Relaxed structures: I41/a SrAu2O4(112) on P63mc CdSe(10-10)

1 cell of SrAu2O4(112) on 2 of CdSe(10-10), with [11-1] along [0001]; the film is strained by +5.0% and −0.9% in the plane and −2.0% along its normal. The learned potential PET-MAD placed the film on the substrate, for up to three pairs of terminations. DFT then relaxed up to 6 Å on each side of the interface, with the rest of the substrate held and the rest of the film rigid, and the same atoms of each slab alone.

The interface (24 Au, 24 Cd, 48 O, 24 Se and 12 Sr atoms), relaxed in r2SCAN+rVV10:
132
Lattice="0 7.0487 0 -8.6569 0 0 0 0 53.76" pbc="T T F"
Se -6.494 4.154 6.574
Se -2.165 4.154 6.574
Cd -6.49 6.536 7.411
Cd -2.161 6.536 7.411
Cd -4.328 3.524 7.922
Cd 0 3.524 7.922
Se -8.656 0.805 8.042
Se -4.327 0.805 8.042
Se -4.329 4.354 10.476
Se -0.001 4.354 10.476
Cd -8.656 7.003 10.561
Cd -4.328 7.003 10.561
Se -6.493 0.87 11.754
Se -2.164 0.87 11.754
Cd -6.493 3.523 11.754
Cd -2.164 3.523 11.754
Se -6.493 4.394 14.253
Se -2.164 4.394 14.253
Cd -6.493 7.047 14.253
Cd -2.164 7.047 14.253
Se -4.329 0.87 15.502
Se 0 0.87 15.502
Cd -4.329 3.523 15.502
Cd 0 3.523 15.502
Se -4.329 4.394 18.001
Se 0 4.394 18.001
Cd -4.329 7.047 18.001
Cd 0 7.047 18.001
Se -6.493 0.87 19.251
Se -2.164 0.87 19.251
Cd -6.493 3.523 19.251
Cd -2.164 3.523 19.251
Se -6.493 4.394 21.75
Se -2.164 4.394 21.75
Cd -6.493 7.047 21.75
Cd -2.164 7.047 21.75
Cd -8.655 3.332 22.78
Cd -4.335 3.311 22.833
Se -8.627 0.734 23.087
Se -4.318 0.767 23.09
Se -4.754 4.955 24.976
Se -8.59 4.334 25.382
Cd -8.524 6.998 25.652
Cd -2.59 4.073 25.951
Cd -6.097 3.345 26.392
Se -1.777 1.483 26.662
Se -6.319 0.786 26.983
Au -0.383 3.317 27.633
Cd -4.171 6.483 27.631
O -2.699 5.021 27.898
O -8.288 5.084 28.314
O -5.902 3.396 28.657
O -3.598 0.694 29.318
Au -6.703 1.612 29.283
Au -6.609 5.171 29.354
Sr -1.284 6.73 29.405
O -0.845 2.519 29.463
Sr -3.354 3.269 29.524
O -7.377 6.911 30.037
O -4.891 5.278 30.393
O -1.692 4.734 30.908
Au -4.427 0.096 31.02
Au -0.061 3.566 30.994
O -7.095 2.389 31.122
O -3.972 1.952 31.645
O -1.488 0.277 31.975
O -7.928 4.612 32.502
Sr -7.634 0.316 32.653
Au -2.243 2.044 32.663
Sr -5.499 3.852 32.66
Au -2.239 5.566 32.653
O -5.225 6.529 32.777
O -2.996 3.802 33.329
O -0.547 2.172 33.728
O -6.015 1.746 34.14
Au -4.399 0.544 34.265
Au -0.071 4.07 34.265
O -2.782 6.393 34.388
O -8.251 5.97 34.797
O -5.804 4.338 35.202
O -3.582 1.614 35.755
Sr -1.165 0.81 35.884
Au -6.567 2.579 35.888
Sr -3.308 4.346 35.895
Au -6.565 6.104 35.889
O -0.887 3.543 36.026
O -7.325 0.82 36.579
O -4.875 6.239 36.978
O -1.686 5.814 37.39
Au -4.4 1.089 37.515
Au -0.071 4.612 37.516
O -7.111 3.411 37.639
O -3.923 2.988 38.047
O -1.476 1.357 38.452
O -7.91 5.681 39.005
Sr -7.636 1.364 39.145
Au -2.237 3.122 39.139
Sr -5.493 4.877 39.135
Au -2.238 6.646 39.138
O -5.215 0.562 39.276
O -2.996 4.888 39.829
O -0.547 3.258 40.228
O -6.015 2.832 40.64
Au -4.399 1.63 40.766
Au -0.071 5.156 40.765
O -2.782 0.43 40.889
O -8.251 0.007 41.297
O -5.804 5.424 41.702
O -3.569 2.704 42.231
Au -6.558 0.127 42.372
Sr -1.127 1.904 42.442
Au -6.549 3.658 42.396
Sr -3.244 5.428 42.464
O -0.81 4.621 42.557
O -7.297 1.903 43.055
O -4.825 0.225 43.363
Au -4.421 2.107 43.93
O -1.528 6.904 43.879
Au -8.605 5.732 44.056
O -7.069 4.419 44.168
O -3.998 4.013 44.502
O -1.544 2.433 44.979
O -7.758 6.898 45.398
O -5.294 1.396 45.611
Au -2.268 4.21 45.616
Au -2.335 0.684 45.654
Sr -7.701 2.438 45.754
Sr -5.548 5.707 45.752
O -3.084 5.971 46.216
O -0.552 4.401 46.461
Au -4.153 2.351 46.893
O -5.648 3.591 47.173

The strained slab of I41/a SrAu2O4(112) alone (24 Au, 48 O and 12 Sr atoms), relaxed in r2SCAN+rVV10:
84
Lattice="0 7.0487 0 -8.6569 0 0 0 0 33.6" pbc="T T F"
O -7.829 5.611 7.148
O -1.741 4.729 7.355
Au -0.006 3.873 7.537
O -6.232 3.463 7.799
O -4.433 0.877 8.333
Au -6.435 5.347 8.542
Sr -3.349 3.397 8.616
Sr -1.001 6.814 8.622
O -0.916 2.407 8.693
Au -6.315 1.716 8.852
O -7.1 6.999 9.431
O -4.85 5.217 9.742
O -1.773 4.82 10.146
Au -4.429 0.108 10.234
Au -0.221 3.549 10.299
O -7.322 2.384 10.461
O -3.907 1.994 10.782
O -1.491 0.296 11.214
O -8.003 4.637 11.75
Au -2.24 2.064 11.91
Sr -5.512 3.854 11.908
Au -2.268 5.596 11.91
Sr -7.632 0.304 11.967
O -5.116 6.518 12.044
O -2.994 3.816 12.608
O -0.545 2.186 13.006
O -6.013 1.761 13.418
Au -4.397 0.559 13.544
Au -0.069 4.085 13.543
O -2.78 6.407 13.667
O -8.249 5.984 14.075
O -5.802 4.353 14.48
O -3.58 1.629 15.033
Sr -1.163 0.824 15.163
Au -6.565 2.594 15.167
Sr -3.306 4.36 15.173
Au -6.563 6.118 15.167
O -0.885 3.558 15.304
O -7.323 0.835 15.858
O -4.873 6.254 16.256
O -1.684 5.828 16.669
Au -4.398 1.103 16.793
Au -0.069 4.626 16.794
O -7.108 3.426 16.917
O -3.921 3.003 17.325
O -1.474 1.371 17.73
O -7.908 5.696 18.283
Sr -7.634 1.379 18.423
Au -2.235 3.137 18.417
Sr -5.491 4.892 18.413
Au -2.236 6.661 18.417
O -5.213 0.576 18.554
O -2.994 4.902 19.108
O -0.545 3.272 19.506
O -6.013 2.847 19.919
Au -4.397 1.645 20.044
Au -0.069 5.17 20.044
O -2.78 0.444 20.167
O -8.249 0.021 20.575
O -5.802 5.439 20.98
O -3.567 2.718 21.51
Au -6.556 0.142 21.651
Sr -1.125 1.919 21.721
Au -6.547 3.673 21.675
Sr -3.242 5.442 21.742
O -0.808 4.635 21.836
O -7.295 1.918 22.334
O -4.823 0.239 22.641
Au -4.419 2.122 23.208
O -1.526 6.919 23.157
Au -8.603 5.747 23.335
O -7.067 4.434 23.446
O -3.996 4.027 23.781
O -1.542 2.447 24.257
O -7.755 6.912 24.676
Au -2.333 0.698 24.933
O -5.292 1.411 24.89
Au -2.266 4.224 24.895
Sr -7.699 2.452 25.032
Sr -5.545 5.721 25.031
O -3.082 5.985 25.494
O -0.55 4.415 25.74
Au -4.151 2.365 26.172
O -5.646 3.605 26.452
